Relaxed structures: CsCuClBr

In CsCuClBr, a fraction x of the Br atoms was replaced by I. Every composition used one cell of 8 atoms with 2 of these sites, and the atoms and the lattice relaxed.

CsCuClBr (Cmcm), relaxed in PBEsol (our DFT code):
{"group": "Cmcm", "cell": {"a": 4.207, "b": 15.141, "c": 7.292}, "sites": [["Br", "4c", 0, 0.3234, 0.25], ["Cl", "4a", 0, 0, 0], ["Cs", "4c", 0, 0.3714, 0.75], ["Cu", "4c", 0, 0.0962, 0.75]]}

CsCuClBr (Cmcm), relaxed in AM05 (VASP):
{"group": "Cmcm", "cell": {"a": 4.267, "b": 15.34, "c": 7.437}, "sites": [["Br", "4c", 0, 0.3274, 0.25], ["Cl", "4a", 0, 0, 0], ["Cs", "4c", 0, 0.3713, 0.75], ["Cu", "4c", 0, 0.0938, 0.75]]}

CsCuClBr (Cmcm), relaxed in BEEF-vdW (VASP):
{"group": "Cmcm", "cell": {"a": 4.414, "b": 15.678, "c": 7.617}, "sites": [["Br", "4c", 0, 0.3229, 0.25], ["Cl", "4a", 0, 0, 0], ["Cs", "4c", 0, 0.3734, 0.75], ["Cu", "4c", 0, 0.0978, 0.75]]}

CsCuClBr (Cmcm), relaxed in r2SCAN+D4 (our DFT code):
{"group": "Cmcm", "cell": {"a": 4.247, "b": 15.333, "c": 7.352}, "sites": [["Br", "4c", 0, 0.323, 0.25], ["Cl", "4a", 0, 0, 0], ["Cs", "4c", 0, 0.3707, 0.75], ["Cu", "4c", 0, 0.0964, 0.75]]}

Cs2Cu2Cl2IBr (Amm2), relaxed in PBEsol (our DFT code):
{"group": "Amm2", "cell": {"a": 7.368, "b": 4.314, "c": 15.353}, "sites": [["Br", "2a", 0, 0, 0.3251], ["Cl", "4c", 0.2455, 0, 0.9987], ["Cs", "2a", 0, 0, 0.6262], ["Cs", "2b", 0.5, 0, 0.3812], ["Cu", "2a", 0, 0, 0.9004], ["Cu", "2b", 0.5, 0, 0.0899], ["I", "2b", 0.5, 0, 0.6797]]}

Cs2Cu2Cl2IBr (Amm2), relaxed in AM05 (VASP):
{"group": "Amm2", "cell": {"a": 7.508, "b": 4.369, "c": 15.637}, "sites": [["Br", "2a", 0, 0, 0.33], ["Cl", "4c", 0.2469, 0, 0.9985], ["Cs", "2a", 0, 0, 0.6252], ["Cs", "2b", 0.5, 0, 0.3802], ["Cu", "2a", 0, 0, 0.9038], ["Cu", "2b", 0.5, 0, 0.0883], ["I", "2b", 0.5, 0, 0.6754]]}

Cs2Cu2Cl2IBr (Amm2), relaxed in BEEF-vdW (VASP):
{"group": "Amm2", "cell": {"a": 7.699, "b": 4.514, "c": 15.931}, "sites": [["Br", "2a", 0, 0, 0.3244], ["Cl", "4c", 0.247, 0, 0.9984], ["Cs", "2a", 0, 0, 0.6232], ["Cs", "2b", 0.5, 0, 0.3829], ["Cu", "2a", 0, 0, 0.8988], ["Cu", "2b", 0.5, 0, 0.094], ["I", "2b", 0.5, 0, 0.6799]]}

Cs2Cu2Cl2IBr (Amm2), relaxed in r2SCAN+D4 (our DFT code):
{"group": "Amm2", "cell": {"a": 7.444, "b": 4.362, "c": 15.507}, "sites": [["Br", "2a", 0, 0, 0.3245], ["Cl", "4c", 0.2456, 0, 0.9987], ["Cs", "2a", 0, 0, 0.6268], ["Cs", "2b", 0.5, 0, 0.3809], ["Cu", "2a", 0, 0, 0.9001], ["Cu", "2b", 0.5, 0, 0.0904], ["I", "2b", 0.5, 0, 0.6801]]}

CsCuClI (Cmcm), relaxed in PBEsol (our DFT code):
{"group": "Cmcm", "cell": {"a": 4.415, "b": 15.549, "c": 7.414}, "sites": [["Cl", "4a", 0, 0, 0], ["Cs", "4c", 0, 0.3832, 0.75], ["Cu", "4c", 0, 0.094, 0.75], ["I", "4c", 0, 0.321, 0.25]]}

CsCuClI (Cmcm), relaxed in BEEF-vdW (VASP):
{"group": "Cmcm", "cell": {"a": 4.605, "b": 16.165, "c": 7.76}, "sites": [["Cl", "4a", 0, 0, 0], ["Cs", "4c", 0, 0.3858, 0.75], ["Cu", "4c", 0, 0.0979, 0.75], ["I", "4c", 0, 0.3207, 0.25]]}
